Relaxed point defects in Cu7Ge (P21/m)

Each is one defect in a periodic cell, named by the atoms that it adds and removes. Nearby atoms may have rearranged, and its site needn't be the most stable one. Unless it was free, the lattice is the bulk crystal's, which may come from another functional.

One Cu vacancy (Cu69Ge10), relaxed in r2SCAN:
79
Lattice="-0.0366 -8.341 4.4491 0.0731 -4.1705 -8.8982 10.211 8.341 4.4002" pbc="T T T"
Cu 1.363 -3.131 -8.196
Cu 0.075 -5.151 -7.342
Cu 2.607 -3.132 -5.973
Ge 1.364 -5.19 -5.225
Cu 3.922 -1.046 -5.228
Cu 1.308 -3.132 -3.769
Cu 1.336 -7.302 -3.749
Cu 3.895 -7.302 -3.722
Cu 3.893 -3.13 -3.725
Cu 6.395 -3.127 -3.708
Cu 6.404 1.048 -3.72
Ge 8.935 1.05 -3.731
Cu 2.623 -9.396 -3.002
Cu 2.629 -5.218 -3.008
Cu 5.155 -5.212 -2.993
Cu 2.63 -1.042 -3.015
Cu 5.158 -1.043 -2.992
Cu 7.689 -1.041 -2.972
Cu 7.701 3.141 -2.969
Cu 0.039 -9.446 -2.894
Cu 0.034 -5.205 -2.943
Cu 10.239 1.065 -1.573
Cu 2.595 -7.312 -1.517
Cu 5.128 -7.296 -1.503
Cu 2.594 -3.131 -1.523
Cu 5.129 -3.129 -1.501
Cu 7.67 -3.125 -1.457
Cu 5.131 1.04 -1.502
Cu 7.653 1.043 -1.489
Ge 1.324 -9.421 -0.781
Ge 1.347 -5.219 -0.771
Cu 3.89 -5.211 -0.781
Cu 6.388 -5.209 -0.768
Ge 1.35 -1.046 -0.769
Cu 3.889 -1.044 -0.78
Cu 6.388 -1.045 -0.768
Cu 6.387 3.13 -0.773
Cu 8.955 3.156 -0.753
Cu 8.961 -1.048 -0.746
Cu 1.305 -7.303 0.691
Cu 3.869 -7.303 0.722
Cu 1.3 -3.118 0.712
Cu 3.865 -3.122 0.731
Cu 6.367 -3.125 0.734
Cu 3.861 1.039 0.729
Cu 6.359 1.043 0.734
Ge 8.9 1.043 0.713
Ge 8.897 5.217 0.7
Ge 8.945 -3.124 0.794
Cu 2.601 -5.209 1.442
Cu 2.589 -1.033 1.449
Cu -0.002 -9.399 1.503
Cu 0.005 -5.203 1.52
Cu 5.124 -5.212 1.453
Cu 5.124 -1.042 1.457
Cu 7.663 -1.047 1.481
Cu 5.117 3.128 1.456
Cu 7.644 3.127 1.475
Cu 2.567 -7.3 2.918
Cu 2.553 -3.128 2.935
Cu 5.082 -3.131 2.944
Cu 5.088 1.041 2.95
Cu 10.206 1.026 2.861
Cu 7.623 5.214 2.942
Cu 10.207 5.212 2.887
Cu 7.62 -3.125 2.961
Cu 7.611 1.036 2.959
Ge 1.31 -5.218 3.686
Cu 3.855 -5.219 3.671
Cu 8.921 -1.063 3.694
Cu 3.849 -1.047 3.671
Cu 6.347 -1.045 3.678
Cu 6.343 3.131 3.679
Cu 8.911 3.124 3.687
Cu 6.316 -3.125 5.179
Ge 8.86 1.05 5.163
Cu 7.612 -1.03 5.929
Cu 10.179 1.037 7.31
Cu 8.886 -1.037 8.15

One Ge vacancy (Cu70Ge9), relaxed in r2SCAN:
79
Lattice="-0.0366 -8.341 4.4491 0.0731 -4.1705 -8.8982 10.211 8.341 4.4002" pbc="T T T"
Cu 1.381 -3.129 -8.173
Cu 0.084 -5.216 -7.357
Cu 2.641 -3.132 -5.95
Ge 1.365 -5.229 -5.172
Cu 3.939 -1.049 -5.208
Cu 1.317 -7.306 -3.722
Cu 3.905 -7.305 -3.712
Cu 1.35 -3.127 -3.733
Cu 3.911 -3.131 -3.711
Cu 6.405 -3.127 -3.716
Cu 6.396 1.041 -3.715
Ge 8.938 1.049 -3.722
Cu 2.634 -9.38 -2.981
Cu 2.635 -5.231 -2.984
Cu 5.166 -5.209 -2.977
Cu 2.641 -1.049 -2.989
Cu 5.17 -1.042 -2.976
Cu 7.698 -1.035 -2.956
Cu 7.699 3.131 -2.954
Cu 0.032 -9.314 -2.892
Cu 0.034 -5.29 -2.892
Cu 10.258 5.232 -1.559
Cu 2.583 -7.305 -1.511
Cu 5.134 -7.303 -1.495
Cu 2.608 -3.145 -1.5
Cu 5.145 -3.124 -1.49
Cu 7.674 -3.13 -1.494
Cu 5.138 1.041 -1.486
Cu 7.665 1.046 -1.47
Cu 10.24 1.034 -1.523
Ge 1.333 -9.358 -0.768
Ge 1.336 -5.254 -0.774
Cu 3.901 -5.219 -0.759
Cu 6.394 -5.21 -0.758
Ge 1.359 -1.048 -0.759
Cu 3.906 -1.043 -0.761
Cu 6.411 -1.033 -0.746
Cu 8.965 -1.03 -0.724
Cu 6.407 3.116 -0.744
Cu 8.966 3.11 -0.717
Cu 1.287 -7.301 0.695
Cu 3.864 -7.301 0.743
Cu 1.306 -3.133 0.715
Cu 3.883 -3.136 0.733
Cu 6.378 -3.127 0.742
Ge 8.918 -3.124 0.73
Cu 3.88 1.043 0.746
Cu 6.405 1.04 0.74
Cu 8.94 1.041 0.742
Ge 8.913 5.217 0.717
Cu 0.008 -9.372 1.509
Cu 0.002 -5.225 1.511
Cu 2.596 -5.212 1.457
Cu 5.13 -5.22 1.477
Cu 2.607 -1.041 1.469
Cu 5.134 -1.044 1.472
Cu 7.675 -1.023 1.488
Cu 5.137 3.125 1.471
Cu 7.675 3.112 1.487
Cu 2.569 -7.297 2.945
Cu 2.583 -3.129 2.927
Cu 7.667 1.049 2.932
Cu 10.22 5.199 2.874
Cu 5.112 -3.135 2.959
Cu 7.633 -3.128 2.972
Cu 5.106 1.039 2.951
Cu 7.625 5.209 2.964
Ge 1.296 -5.205 3.714
Cu 3.86 -5.213 3.689
Cu 3.865 -1.051 3.69
Cu 6.369 -1.035 3.684
Cu 8.936 -0.994 3.683
Cu 6.369 3.122 3.686
Cu 8.942 3.093 3.682
Cu 6.331 -3.123 5.192
Ge 8.868 1.046 5.157
Cu 7.623 -1.044 5.93
Cu 10.184 1.041 7.347
Cu 8.89 -1.049 8.147
